Relaxed structures: amorphous Hf51Al38La11 oxide

A learned potential made each cell by melting and quenching, and DFT then relaxed it at 0 K.

A cell of the glass, with its volume free (Al14Hf19La4O65), relaxed in r2SCAN+rVV10:
102
Lattice="10.8947 0 0 0 10.8947 0 0 0 10.8947" pbc="T T T"
Hf 6.371 2.538 0.079
O 5.829 4.421 0.058
Al 3.408 0.66 0.335
La 10.318 9.493 0.303
O 3.968 9.863 0.485
Hf 2.877 5.205 0.644
O 7.889 7.363 0.609
O 10.097 5.431 0.786
Hf 5.898 6.292 0.759
O 4.811 1.534 0.962
Al 9.294 1.431 1.135
O 9.964 3.03 1.141
O 1.48 8.892 1.375
La 6.212 9.889 1.397
O 7.578 1.646 1.515
O 2.445 1.228 1.71
O 10.234 0.265 2.038
O 4.298 5.57 1.998
Al 10.774 4.321 2.102
O 5.356 7.847 2.07
O 1.637 4.769 2.17
O 7.126 5.38 2.304
Hf 8.789 6.552 2.277
O 10.106 8.155 2.456
Al 0.912 8.351 2.882
O 7.919 10.331 3.022
Hf 3.991 1.531 3.068
O 5.434 0.178 3.233
O 5.707 2.789 3.297
O 9.968 5.341 3.372
O 0.345 3.282 3.543
La 0.765 1.029 3.632
Hf 4.285 6.979 3.603
Hf 7.151 1.274 3.663
O 2.32 7.694 3.659
O 8.009 7.623 3.801
Al 1.931 4.215 3.914
O 8.351 3.013 3.996
O 2.811 0.053 4.137
Hf 6.736 4.394 4.083
Hf 9.179 9.28 4.171
O 0.474 9.494 4.192
O 2.982 2.815 4.335
O 3.318 5.288 4.362
O 5.819 6.248 4.687
O 4.352 8.665 4.873
Hf 9.837 3.989 5.02
Hf 2.436 9.26 5.128
O 8.147 5.228 5.342
O 9.243 0.018 5.412
O 1.062 4.74 5.518
O 6.87 1.373 5.565
O 6.971 9.395 5.635
Hf 7.283 7.289 5.769
O 10.837 2.124 5.907
O 5.814 3.863 5.871
O 9.261 8.153 5.983
Hf 3.962 4.351 6.056
O 1.16 7.774 6.261
Al 5.168 9.465 6.324
Al 7.529 0.038 6.412
Al 1.646 6.142 6.474
O 3.366 6.227 6.726
Al 10.265 0.672 6.834
O 3.35 10.103 6.758
O 9.708 3.985 7.078
O 5.562 7.91 7.09
Al 10.602 8.361 7.071
O 0.326 10.03 7.126
O 2.885 3.276 7.454
O 5.881 10.716 7.452
Hf 0.686 3.319 7.641
O 7.622 6.495 7.575
O 8.65 0.598 7.747
La 7.436 4.151 7.764
O 1.132 5.443 7.992
O 0.802 1.334 8.135
O 4.874 4.913 8.161
Hf 2.038 10.589 8.27
Hf 4.473 6.941 8.396
O 10.258 7.63 8.69
Al 5.263 0.714 8.804
O 3.12 8.426 8.754
Al 3.998 3.549 8.868
O 5.409 2.472 8.966
Hf 8.052 7.34 9.341
Al 8.184 0.142 9.377
O 3.543 0.649 9.384
O 10.892 3.826 9.542
O 8.865 5.463 9.59
Hf 0.058 5.915 9.577
O 8.325 9.304 9.552
O 6.11 7.134 9.714
O 8.064 2.992 9.94
O 1.346 9.82 9.941
O 6.553 0.467 10.021
O 3.041 3.743 10.287
O 9.408 0.613 10.499
Al 9.408 3.953 10.569
O 3.968 6.729 10.633
Hf 2.719 8.434 10.745
O 1.5 6.591 10.777

A cell of the glass, with its volume free (Al14Hf18La4O63), relaxed in r2SCAN+rVV10:
99
Lattice="10.8934 0 0 0 10.8934 0 0 0 10.8934" pbc="T T T"
O 5.147 2.116 0.026
O 0.249 0.95 0.128
O 2.538 2.227 0.245
O 0.384 3.672 0.272
La 4.871 8.362 0.422
O 2.804 9.821 0.436
Al 0.744 5.405 0.459
Hf 3.893 4.749 0.642
O 9.431 8.717 0.657
Hf 3.778 0.721 0.91
Hf 6.74 2.868 1.022
O 8.431 4.094 1.025
O 4.348 6.443 1.301
O 5.381 10.375 1.39
Al 8.303 7.576 1.488
La 0.521 9.989 1.568
O 1.067 6.637 1.652
Hf 0.952 2.472 1.806
O 7.411 1.135 1.858
O 5.385 3.957 1.957
O 2.674 4.12 2.083
O 2.075 0.649 2.271
O 7.32 6.106 2.373
O 10.293 1.454 2.545
O 7.228 8.666 2.456
Al 6.747 10.419 2.605
O 4.264 1.653 2.693
O 9.474 6.93 2.773
O 10.772 4.194 2.874
Hf 8.846 4.83 2.872
Al 8.687 1.468 3.103
Al 0.322 7.098 3.128
O 8.04 3.091 3.647
Hf 4.028 3.569 3.572
O 0.738 8.728 3.6
Al 2.849 1.091 3.845
O 8.347 10.8 3.847
O 1.844 2.583 3.862
Hf 7.282 7.21 4.049
O 5.72 10.416 4.077
Hf 0.995 4.331 4.571
O 5.382 7.338 4.573
O 3.028 10.378 4.591
O 5.415 4.679 4.744
O 2.929 4.947 4.75
O 0.415 6.261 4.659
O 8.161 5.464 4.889
O 3.995 2.062 5.02
O 0.205 0.02 5.132
Al 5.318 0.948 5.098
Al 4.176 6.099 5.268
O 8.382 8.225 5.341
Hf 4.572 9.15 5.276
Hf 1.41 9.379 5.438
O 6.748 1.78 5.53
Hf 7.109 3.802 5.532
O 3.096 7.669 5.486
Hf 9.34 10.018 5.461
O 10.744 4.061 6.088
O 10.693 8.783 6.489
O 4.988 10.82 6.452
La 10.078 6.589 6.694
O 8.503 2.935 6.807
O 8.586 0.021 7.051
Al 7.601 1.457 7.07
O 4.211 5.956 7.132
O 5.105 8.424 7.067
O 2.534 9.369 7.25
O 5.975 3.812 7.351
Al 3.298 7.69 7.428
Al 10.055 3.48 7.642
O 1.797 6.643 7.739
Al 5.572 5.351 8.099
O 6.41 1.093 8.326
O 9.268 4.927 8.325
Hf 5.286 10.088 8.288
O 0.87 3.941 8.38
Hf 2.555 4.95 8.467
O 6.959 6.268 8.513
O 1.237 0.481 8.62
O 3.179 2.865 8.558
O 10.056 2.116 8.787
O 9.184 8.029 8.781
Hf 5.128 2.587 8.961
Al 7.522 7.765 9.229
O 3.799 8.336 9.157
La 9.875 10.805 9.172
Hf 2.307 9.822 9.285
O 4.035 0.229 9.449
O 4.606 4.768 9.481
O 6.611 9.195 9.48
Hf 1.195 2.281 9.586
O 0.597 8.968 9.933
O 6.939 3.572 9.967
Hf 8.328 5.084 10.027
Al 10.2 7.824 10.223
O 2.257 5.379 10.388
O 10.188 6.105 10.582
O 7.612 6.916 10.822

A cell of the glass, with its volume free (Al14Hf19La4O65), relaxed in r2SCAN+rVV10:
102
Lattice="10.7102 0 0 0 10.7102 0 0 0 10.7102" pbc="T T T"
O 5.93 5.757 0.157
Al 7.678 5.814 0.297
O 1.319 2.246 0.353
O 9.399 2.73 0.44
O 4.472 3.169 0.618
Hf 0.244 4.093 0.601
Al 4.502 5.046 0.946
O 0.462 6.143 0.923
Al 2.202 6.808 1.038
Al 2.859 2.655 1.19
O 6.927 8.836 1.227
O 3.398 9.698 1.21
O 3.923 6.737 1.624
Hf 4.964 8.555 1.662
O 7.496 1.029 1.819
O 8.519 6.221 1.811
O 10.038 0.856 2.016
Hf 5.467 1.249 1.991
O 1.977 4.001 1.962
Al 10.101 7.082 1.987
Al 8.794 2.249 2.131
O 3.367 1.411 2.295
La 1.493 10.631 2.437
O 10.382 8.733 2.477
O 10.238 3.622 2.646
O 1.905 7.389 2.749
O 7.659 3.549 2.767
O 4.694 4.785 2.807
O 5.532 10.225 2.986
La 8.357 9.881 3.332
Al 1.151 3.58 3.495
Hf 8.902 4.97 3.521
O 10.275 6.413 3.615
O 4.653 8.008 3.631
Hf 3.508 6.365 3.715
O 5.468 2.095 3.761
O 1.339 1.974 4.107
Hf 5.836 3.952 4.304
O 1.844 4.919 4.445
Hf 0.746 8.031 4.382
O 6.943 8.28 4.627
Al 5.479 9.378 4.592
O 1.384 9.937 4.631
O 7.4 5.393 4.725
O 8.705 0.954 4.832
La 3.396 1.424 5.085
O 9.705 8.961 5.119
O 10.026 4.246 5.321
O 4.865 5.834 5.277
O 2.56 7.414 5.308
O 4.006 9.869 5.473
O 7.161 3.074 5.645
O 4.398 3.434 5.713
Al 0.789 5.273 5.829
O 6.458 10.521 5.767
Hf 6.63 6.828 5.913
Al 7.367 1.338 6.081
O 0.181 6.909 6.116
La 10.597 0.534 6.196
Al 8.705 3.589 6.315
Al 9.609 8.05 6.594
Hf 3.309 8.543 6.837
O 1.921 1.656 6.946
O 5.442 8.195 6.954
Hf 4.098 4.886 7.057
O 8.291 7.025 7.106
O 8.73 2.015 7.197
O 1.935 4.968 7.162
Al 5.82 10.117 7.433
O 6.055 1.21 7.728
O 5.885 5.689 7.686
O 9.934 9.358 7.718
O 8.844 4.515 7.763
O 3.528 6.768 8.07
O 1.85 9.11 8.117
O 4.203 9.963 8.152
O 3.818 3.463 8.488
Al 8.939 6.047 8.631
O 6.782 9.267 8.723
Hf 1.887 2.412 8.75
O 10.577 6.798 8.83
O 10.686 1.72 8.867
Hf 1.833 6.005 9.023
Hf 5.848 7.318 8.988
Hf 8.601 2.948 9.175
Hf 5.168 2.097 9.314
O 0.916 4.206 9.405
Hf 0.178 8.767 9.356
O 6.74 3.25 9.567
O 7.766 6.976 9.648
O 3.218 1.171 9.659
O 8.362 0.971 9.757
Hf 3.139 9.769 9.866
O 9.02 4.9 10.196
O 1.911 7.813 10.279
O 4.693 8.321 10.254
Hf 7.366 10.091 10.419
O 9.405 9.533 10.538
O 1.145 10.279 10.452
Hf 10.234 0.806 10.645
O 2.919 5.422 10.634
O 5.626 0.555 10.668

A cell of the glass, with its volume free (Al14Hf19La4O65), relaxed in r2SCAN+rVV10:
102
Lattice="10.706 0 0 0 10.706 0 0 0 10.706" pbc="T T T"
Hf 3.228 1.921 0.18
O 9.754 2.648 0.206
O 6.889 3.958 0.313
O 4.363 3.617 0.373
O 1.771 0.45 0.521
O 4.302 9.239 0.549
O 7.593 10.57 0.452
O 5.215 6.228 0.581
O 1.669 8.654 0.746
Hf 8.764 4.199 0.91
Hf 5.652 0.024 1.203
O 1.795 3.044 1.235
O 10.028 7.538 1.298
O 10.283 10.022 1.287
Al 2.88 9.917 1.412
Al 5.716 3.489 1.526
Hf 8.533 8.854 1.461
O 6.451 8.471 1.641
Hf 1.441 4.943 1.656
O 3.778 0.75 1.897
La 0.024 1.542 2.142
O 6.117 1.908 2.133
O 7.927 5.879 2.117
O 10.283 4.768 2.282
Hf 5.996 6.64 2.404
Hf 0.591 8.356 2.579
O 8.517 2.534 2.713
O 1.716 6.668 2.743
O 5.434 4.577 2.878
O 2.444 9.367 3.028
O 8.4 10.218 3.11
Al 7.449 1.076 3.238
O 4.237 7.306 3.315
Al 9.245 5.854 3.428
O 2.447 4.449 3.481
O 5.932 0.031 3.561
O 9.405 7.683 3.664
Al 3.075 6.07 3.979
O 0.165 10.036 3.987
O 1.934 1.671 4.051
La 4.255 1.805 4.166
Al 3.365 8.573 4.277
O 6.511 6.458 4.428
O 10.43 2.517 4.458
Al 8.731 2.939 4.534
O 8.336 4.682 4.489
Al 5.77 4.841 4.628
Hf 9.189 9.313 4.925
O 7.821 1.455 4.955
Hf 1.383 3.584 4.997
O 10.562 5.463 4.993
O 2.435 7.284 5.2
Al 5.864 10.13 5.216
O 5.969 3.279 5.28
O 4.224 5.426 5.271
O 4.163 9.725 5.265
Hf 0.852 0.646 5.461
O 7.188 8.994 5.459
O 3.184 2.861 5.945
Al 6.678 7.351 5.92
O 10.513 8.045 6.036
Al 9.061 5.096 6.159
Al 0.755 6.512 6.245
O 5.597 0.709 6.438
O 1.868 5.023 6.449
O 9.904 10.603 6.404
O 8.709 3.368 6.587
O 0.884 2.331 6.739
O 7.886 6.357 6.727
O 5.167 7.599 6.702
O 1.801 10.176 6.689
Hf 6.873 2.279 6.806
Hf 3.621 6.451 6.98
O 10.141 5.722 7.529
O 1.816 7.261 7.649
Hf 0.19 9.169 7.699
Hf 2.511 3.397 7.757
O 8.725 8.753 7.872
La 3.947 10.366 8.009
O 7.877 1.16 8.218
O 6.169 3.449 8.242
O 3.83 4.899 8.354
La 9.97 2.243 8.544
Hf 8.56 6.9 8.674
O 2.9 1.785 8.883
O 0.918 3.92 8.886
O 6.01 9.49 8.899
O 6.571 6.343 9.069
O 3.968 7.57 9.071
O 1.732 9.518 9.132
Al 0.196 5.497 9.21
O 10.652 7.496 9.204
Hf 7.907 10.134 9.157
O 10.106 10.502 9.294
Hf 5.512 4.688 9.577
Hf 2.089 7.602 9.729
O 9.28 5.276 9.966
Hf 5.692 7.922 10.209
O 7.917 8.167 10.25
O 4.954 0.958 10.312
O 1.491 5.817 10.527
Al 0.625 10 10.531

A cell of the glass, with its volume free (Al14Hf19La4O65), relaxed in r2SCAN+rVV10:
102
Lattice="10.8865 0 0 0 10.8865 0 0 0 10.8865" pbc="T T T"
O 4.439 5.867 0.13
O 8.902 7.223 0.062
O 7.767 9.721 0.378
La 4.302 0.56 0.488
Hf 0.672 6.305 0.503
O 4.236 2.937 0.826
Hf 4.001 7.729 1.055
O 1.919 4.695 1.201
O 9.108 0.84 1.378
O 2.045 7.487 1.397
O 6.384 1.005 1.456
O 8.019 5.397 1.653
O 4.562 9.527 1.737
La 6.436 3.333 1.856
Hf 8.414 7.483 2.09
O 10.627 3.234 2.193
O 10.457 6.415 2.181
Hf 7.432 10.467 2.423
Al 1.386 3.705 2.521
O 6.765 8.493 2.578
O 9.336 9.204 2.662
Al 9.589 1.83 2.751
O 4.059 7.365 3.064
O 8.372 3.107 3.19
Hf 9.575 4.769 3.238
O 2.277 2.442 3.349
O 3.47 0.155 3.579
O 0 0.937 3.57
Al 1.709 0.652 3.827
O 0.986 4.894 3.792
La 1.618 7.292 3.81
Hf 4.706 9.205 3.786
O 5.705 2.302 3.861
O 8.503 6.455 3.884
O 8.481 0.624 3.961
O 6.139 10.618 4.089
O 1.24 9.835 4.284
Hf 10.075 10.019 4.417
Hf 3.943 1.929 4.57
O 10.649 7.883 5.044
O 9.772 4.25 5.205
Al 9.007 7.393 5.24
Hf 6.931 1.224 5.303
O 3.193 8.72 5.323
O 8.413 9.089 5.298
O 5.681 8.174 5.358
O 2.099 1.132 5.603
O 3.636 3.64 5.723
La 1.287 3.802 5.781
O 6.84 3.338 5.882
Al 8.556 3.523 6.172
O 2.293 6.281 6.208
O 4.922 1.474 6.281
Hf 4.197 7.195 6.405
Hf 1.935 10.105 6.379
O 10.609 10.51 6.361
O 8.748 1.783 6.626
O 8.019 6.881 6.58
Hf 7.054 8.827 6.731
O 6.648 10.775 6.888
O 5.354 5.62 6.977
Hf 5.15 3.588 7.065
O 3.714 10.102 7.58
O 8.569 4.302 7.744
O 0.553 4.769 7.68
O 1.333 8.76 7.845
Al 5.1 0.614 7.944
O 5.566 8.02 7.892
Hf 9.977 0.651 7.95
Al 8.567 6.043 7.975
Hf 1.339 6.664 8.022
O 1.182 0.467 8.234
O 6.19 2.252 8.321
O 10.048 6.955 8.326
O 3.461 7.235 8.362
O 8.02 8.768 8.709
O 10.195 2.481 8.785
O 4.491 4.353 8.917
Al 4.291 8.958 8.871
O 3.832 1.487 8.95
Hf 7.968 2.74 8.987
Hf 5.357 6.227 9.132
Al 0.229 3.963 9.22
O 8.332 0.806 9.317
Al 2.152 1.498 9.3
O 7.375 5.915 9.328
O 5.537 10.322 9.362
Al 9.578 8.19 9.565
O 1.732 3.131 9.656
O 1.798 5.702 9.733
Hf 1.379 9.678 9.707
O 10.142 10.071 9.693
Al 6.782 9.178 9.933
O 0.42 7.991 10.256
O 3.196 9.032 10.293
O 10.154 4.912 10.383
O 5.57 7.955 10.369
Hf 3.275 4.224 10.58
O 1.882 0.479 10.727
O 7.694 3.659 10.655
Al 8.944 0.04 10.768
Al 8.44 5.359 10.801

A cell of the glass, with its volume free (Al14Hf19La4O65), relaxed in r2SCAN+rVV10:
102
Lattice="10.8088 0 0 0 10.8088 0 0 0 10.8088" pbc="T T T"
O 2.486 0.102 0.022
Al 10.154 3.776 0.006
O 0.201 8.163 0.005
O 7.328 0.682 0.449
O 4.109 7.467 0.422
O 0.246 10.529 0.436
O 10.539 2.162 0.641
Al 8.772 6.25 0.709
La 6.811 9.097 0.726
O 0.379 4.986 0.849
O 4.906 10.243 0.779
O 2.583 3.158 0.865
O 7.025 6.589 0.86
O 8.742 4.505 0.95
O 6.573 2.797 1.214
Hf 5.205 5.991 1.449
Hf 1.419 1.247 1.535
O 1.941 8.801 1.737
Hf 5.391 1.142 1.836
O 8.823 10.039 1.756
Hf 10.525 9.059 1.881
O 9.431 7.193 2.02
Hf 1.727 4.554 2.136
O 3.22 5.959 2.215
Al 3.318 7.782 2.174
O 3.232 0.951 2.539
Hf 7.583 3.83 2.484
O 5.157 7.923 2.562
O 0.409 0.101 2.892
O 0.893 2.913 3.035
O 5.881 4.85 3.09
O 6.261 10.529 3.056
O 5.029 2.317 3.528
O 8.018 2.445 3.813
O 0.763 5.799 3.82
Hf 9.804 6.686 3.948
O 10.309 8.669 3.886
O 8.539 5.089 4.012
O 3.142 7.94 4.04
La 8.427 10.757 4.102
Hf 5.314 9.043 4.228
Al 3.717 1.336 4.253
O 2.801 4.209 4.258
La 1.722 9.812 4.468
O 7.266 8.514 4.557
Hf 4.807 4.025 4.658
O 4.033 10.504 4.776
O 2.039 1.427 5.044
Hf 1.118 3.228 5.046
Hf 2.351 6.36 5.267
Hf 8.258 3.758 5.549
O 4.286 5.743 5.581
O 10.069 2.911 5.679
O 1.019 7.91 5.829
O 6.305 3.52 5.921
O 9.136 7.15 5.865
O 4.175 2.243 5.973
Al 7.414 7.674 6.126
O 5.223 8.399 6.236
O 9.566 10.029 6.162
O 6.645 10.782 6.27
O 1.306 4.945 6.39
Al 10.233 8.414 6.371
O 6.612 6.226 6.674
O 8.13 1.838 6.869
Al 4.831 6.767 6.911
O 1.914 10.139 7.004
Hf 2.71 1.137 7.077
Hf 5.998 1.807 7.113
O 3.007 7.255 7.083
O 1.181 2.583 7.268
O 8.661 4.346 7.414
Al 5.72 9.624 7.442
O 4.515 0.213 7.636
Al 1.803 8.46 7.617
O 7.436 8.759 7.558
Hf 8.351 10.598 7.728
Hf 9.798 2.672 7.882
Al 1.404 4.244 8.029
O 10.806 8.276 8.058
O 9.897 0.807 8.674
O 4.99 6.546 8.653
O 6.765 0.672 8.789
O 5.907 3.09 8.773
La 6.998 5.308 8.844
O 3.113 1.793 8.929
O 2.82 4.62 8.874
O 0.002 3.977 9.124
O 5.176 9.139 9.148
O 2.524 8.664 9.326
Al 4.091 7.749 9.524
Al 9.84 8.137 9.523
O 8.784 9.587 9.7
Hf 4.162 0.096 9.795
O 8.553 2.661 9.821
O 8.917 6.679 9.83
Hf 3.791 3.419 10.045
Al 6.782 2.059 10.14
Hf 9.299 0.643 10.696
O 4.955 1.729 10.663
O 5.105 4.736 10.789
Al 1.62 9.32 10.774
